Relaxed crystal structures

Sc2NbAlB8 (P6/mmm), relaxed in r2SCAN:
{"group": "P6/mmm", "cell": {"a": 3.075, "c": 13.705}, "sites": [["Sc", "2e", 0, 0, 0.2506], ["Nb", "1a", 0, 0, 0], ["Al", "1b", 0, 0, 0.5], ["B", "4h", "1/3", "2/3", 0.124], ["B", "4h", "1/3", "2/3", 0.3837]]}

TmNb2B6 (P6/mmm), relaxed in r2SCAN:
{"group": "P6/mmm", "cell": {"a": 5.425, "c": 3.462}, "sites": [["Tm", "1a", 0, 0, 0], ["Nb", "2c", "1/3", "2/3", 0], ["B", "6k", 0.3376, 0, 0.5]]}

TmNb2B6 (P6/mmm), relaxed in r2SCAN:
{"group": "P6/mmm", "cell": {"a": 3.13, "c": 10.432}, "sites": [["Tm", "1a", 0, 0, 0], ["Nb", "2e", 0, 0, 0.3446], ["B", "4h", "1/3", "2/3", 0.1823], ["B", "2d", "1/3", "2/3", 0.5]]}
